Relaxed structures from a DFT study of H2O adsorbed on N-terminated ε-TaN(10-11)

They can include metastable forms and reference structures, such as a clean host or a free molecule. Learned potentials proposed many of the starting structures, and made any amorphous part.

A slab (H2N48OTa48), relaxed in rev-vdW-DF2 with the first 56 atoms held:
99
Lattice="10.7408 0 0 0 10.4199 0 0 0 25" pbc="T T F"
N 3.712 1.023 6
N 9.083 3.628 6
N 3.712 6.233 6
N 9.083 8.838 6
Ta 5.541 0 6.553
Ta 0.17 2.605 6.553
Ta 5.541 5.21 6.553
Ta 0.17 7.815 6.553
Ta 2.224 0 6.961
N 7.594 0.559 6.961
Ta 7.594 2.605 6.961
N 2.224 3.164 6.961
Ta 2.224 5.21 6.961
N 7.594 5.769 6.961
Ta 7.594 7.815 6.961
N 2.224 8.374 6.961
Ta 9.648 0 7.369
Ta 4.277 2.605 7.369
Ta 9.648 5.21 7.369
Ta 4.277 7.815 7.369
N 0.735 1.023 7.922
N 6.106 3.628 7.922
N 0.735 6.233 7.922
N 6.106 8.838 7.922
N 5.292 1.023 8.447
N 10.662 3.628 8.447
N 5.292 6.233 8.447
N 10.662 8.838 8.447
Ta 7.12 0 9
Ta 1.75 2.605 9
Ta 7.12 5.21 9
Ta 1.75 7.815 9
Ta 3.803 0 9.408
N 9.174 0.559 9.408
Ta 9.174 2.605 9.408
N 3.803 3.164 9.408
Ta 3.803 5.21 9.408
N 9.174 5.769 9.408
Ta 9.174 7.815 9.408
N 3.803 8.374 9.408
Ta 0.486 0 9.816
Ta 5.857 2.605 9.816
Ta 0.486 5.21 9.816
Ta 5.857 7.815 9.816
N 2.315 1.023 10.369
N 7.685 3.628 10.369
N 2.315 6.233 10.369
N 7.685 8.838 10.369
N 6.872 1.023 10.894
N 1.501 3.628 10.894
N 6.872 6.233 10.894
N 1.501 8.838 10.894
Ta 8.7 0 11.447
Ta 3.33 2.605 11.447
Ta 8.7 5.21 11.447
Ta 3.33 7.815 11.447
Ta 0.019 2.591 11.85
Ta 5.383 10.412 11.846
N 0.012 0.552 11.855
N 5.377 3.151 11.853
Ta 5.393 5.191 11.85
N 0.007 5.763 11.858
Ta 0.016 7.803 11.855
N 5.385 8.373 11.861
Ta 7.436 2.597 12.262
Ta 2.068 5.208 12.27
Ta 7.444 7.819 12.269
Ta 2.064 10.416 12.265
N 3.896 1.023 12.794
N 9.273 3.626 12.794
N 3.912 6.233 12.797
N 9.274 8.843 12.798
N 8.415 1.002 13.331
N 3.043 3.611 13.343
N 3.04 8.812 13.337
N 8.411 6.209 13.361
Ta 10.352 0.012 13.93
Ta 4.97 2.624 13.933
Ta 10.348 5.233 13.935
Ta 4.982 7.854 13.932
Ta 6.857 5.166 14.242
Ta 6.85 0.026 14.259
N 1.629 0.589 14.319
Ta 1.49 2.602 14.269
N 7.002 3.16 14.319
N 1.641 5.798 14.328
Ta 1.49 7.805 14.27
N 6.986 8.454 14.28
Ta 3.723 0.029 14.595
Ta 9.102 2.635 14.59
Ta 3.749 5.25 14.592
Ta 9.094 7.835 14.651
N 5.355 0.99 15.163
N 0.006 3.59 15.159
N 5.417 6.201 15.172
N 0.004 8.796 15.158
H 7.099 7.203 16.405
O 8.068 7.328 16.583
H 8.392 6.513 17.011

A slab (H2N48OTa48), relaxed in rev-vdW-DF2 with the first 56 atoms held:
99
Lattice="10.7408 0 0 0 10.4199 0 0 0 25" pbc="T T F"
N 3.712 1.023 6
N 9.083 3.628 6
N 3.712 6.233 6
N 9.083 8.838 6
Ta 5.541 0 6.553
Ta 0.17 2.605 6.553
Ta 5.541 5.21 6.553
Ta 0.17 7.815 6.553
Ta 2.224 0 6.961
N 7.594 0.559 6.961
Ta 7.594 2.605 6.961
N 2.224 3.164 6.961
Ta 2.224 5.21 6.961
N 7.594 5.769 6.961
Ta 7.594 7.815 6.961
N 2.224 8.374 6.961
Ta 9.648 0 7.369
Ta 4.277 2.605 7.369
Ta 9.648 5.21 7.369
Ta 4.277 7.815 7.369
N 0.735 1.023 7.922
N 6.106 3.628 7.922
N 0.735 6.233 7.922
N 6.106 8.838 7.922
N 5.292 1.023 8.447
N 10.662 3.628 8.447
N 5.292 6.233 8.447
N 10.662 8.838 8.447
Ta 7.12 0 9
Ta 1.75 2.605 9
Ta 7.12 5.21 9
Ta 1.75 7.815 9
Ta 3.803 0 9.408
N 9.174 0.559 9.408
Ta 9.174 2.605 9.408
N 3.803 3.164 9.408
Ta 3.803 5.21 9.408
N 9.174 5.769 9.408
Ta 9.174 7.815 9.408
N 3.803 8.374 9.408
Ta 0.486 0 9.816
Ta 5.857 2.605 9.816
Ta 0.486 5.21 9.816
Ta 5.857 7.815 9.816
N 2.315 1.023 10.369
N 7.685 3.628 10.369
N 2.315 6.233 10.369
N 7.685 8.838 10.369
N 6.872 1.023 10.894
N 1.501 3.628 10.894
N 6.872 6.233 10.894
N 1.501 8.838 10.894
Ta 8.7 0 11.447
Ta 3.33 2.605 11.447
Ta 8.7 5.21 11.447
Ta 3.33 7.815 11.447
Ta 0.019 2.591 11.85
Ta 0.018 7.803 11.85
Ta 5.386 10.408 11.848
N 0.011 0.551 11.858
N 5.379 3.155 11.855
Ta 5.391 5.196 11.852
N 0.008 5.763 11.855
N 5.383 8.369 11.859
Ta 7.437 2.602 12.265
Ta 2.066 5.208 12.268
Ta 7.443 7.814 12.269
Ta 2.066 10.417 12.267
N 3.901 1.023 12.794
N 9.274 3.626 12.794
N 3.904 6.232 12.796
N 9.275 8.838 12.797
N 8.412 1.002 13.331
N 3.041 3.607 13.34
N 3.04 8.814 13.338
N 8.415 6.212 13.356
Ta 10.349 0.016 13.935
Ta 4.975 2.628 13.934
Ta 10.351 5.229 13.93
Ta 4.977 7.844 13.932
Ta 6.858 0.012 14.261
N 1.633 0.592 14.32
Ta 1.492 2.601 14.27
N 7.004 3.185 14.322
Ta 6.857 5.193 14.257
N 1.634 5.799 14.324
Ta 1.486 7.809 14.264
N 6.991 8.425 14.296
Ta 3.73 0.031 14.595
Ta 9.102 2.632 14.594
Ta 3.736 5.243 14.595
Ta 9.085 7.843 14.641
N 5.368 0.988 15.16
N 0.002 3.588 15.158
N 5.385 6.198 15.161
N 0.013 8.801 15.16
O 8.434 7.838 16.787
H 7.46 7.949 16.828
H 8.841 8.598 17.249

A slab (H2N48OTa48), relaxed in rev-vdW-DF2 with the first 56 atoms held:
99
Lattice="10.7408 0 0 0 10.4199 0 0 0 25" pbc="T T F"
N 3.712 1.023 6
N 9.083 3.628 6
N 3.712 6.233 6
N 9.083 8.838 6
Ta 5.541 0 6.553
Ta 0.17 2.605 6.553
Ta 5.541 5.21 6.553
Ta 0.17 7.815 6.553
Ta 2.224 0 6.961
N 7.594 0.559 6.961
Ta 7.594 2.605 6.961
N 2.224 3.164 6.961
Ta 2.224 5.21 6.961
N 7.594 5.769 6.961
Ta 7.594 7.815 6.961
N 2.224 8.374 6.961
Ta 9.648 0 7.369
Ta 4.277 2.605 7.369
Ta 9.648 5.21 7.369
Ta 4.277 7.815 7.369
N 0.735 1.023 7.922
N 6.106 3.628 7.922
N 0.735 6.233 7.922
N 6.106 8.838 7.922
N 5.292 1.023 8.447
N 10.662 3.628 8.447
N 5.292 6.233 8.447
N 10.662 8.838 8.447
Ta 7.12 0 9
Ta 1.75 2.605 9
Ta 7.12 5.21 9
Ta 1.75 7.815 9
Ta 3.803 0 9.408
N 9.174 0.559 9.408
Ta 9.174 2.605 9.408
N 3.803 3.164 9.408
Ta 3.803 5.21 9.408
N 9.174 5.769 9.408
Ta 9.174 7.815 9.408
N 3.803 8.374 9.408
Ta 0.486 0 9.816
Ta 5.857 2.605 9.816
Ta 0.486 5.21 9.816
Ta 5.857 7.815 9.816
N 2.315 1.023 10.369
N 7.685 3.628 10.369
N 2.315 6.233 10.369
N 7.685 8.838 10.369
N 6.872 1.023 10.894
N 1.501 3.628 10.894
N 6.872 6.233 10.894
N 1.501 8.838 10.894
Ta 8.7 0 11.447
Ta 3.33 2.605 11.447
Ta 8.7 5.21 11.447
Ta 3.33 7.815 11.447
Ta 5.388 5.198 11.85
Ta 0.015 7.803 11.848
Ta 5.389 10.406 11.85
N 0.009 0.55 11.855
Ta 0.021 2.591 11.852
N 5.378 3.158 11.855
N 0.013 5.765 11.859
N 5.381 8.366 11.858
Ta 7.436 2.603 12.268
Ta 2.073 5.209 12.269
Ta 7.436 7.812 12.266
Ta 2.066 10.416 12.265
N 3.904 1.022 12.794
N 9.275 3.627 12.796
N 3.905 6.234 12.797
N 9.271 8.838 12.794
N 8.411 1.003 13.34
N 8.411 6.209 13.338
N 3.042 8.817 13.331
N 3.044 3.607 13.357
Ta 10.345 0.023 13.934
Ta 4.981 2.624 13.93
Ta 10.348 5.24 13.933
Ta 4.979 7.832 13.935
N 1.634 0.579 14.322
Ta 1.486 2.588 14.258
N 7.004 3.195 14.324
Ta 6.857 5.204 14.264
N 1.621 5.821 14.295
Ta 1.487 7.828 14.261
N 7.003 8.407 14.32
Ta 6.862 10.417 14.27
Ta 3.731 0.027 14.594
Ta 9.107 2.638 14.594
Ta 3.715 5.238 14.641
Ta 9.1 7.846 14.595
N 5.373 0.984 15.158
N 0.015 3.593 15.161
N 5.384 6.196 15.16
N 10.738 8.804 15.16
O 3.058 5.236 16.786
H 2.086 5.357 16.825
H 3.473 5.988 17.253
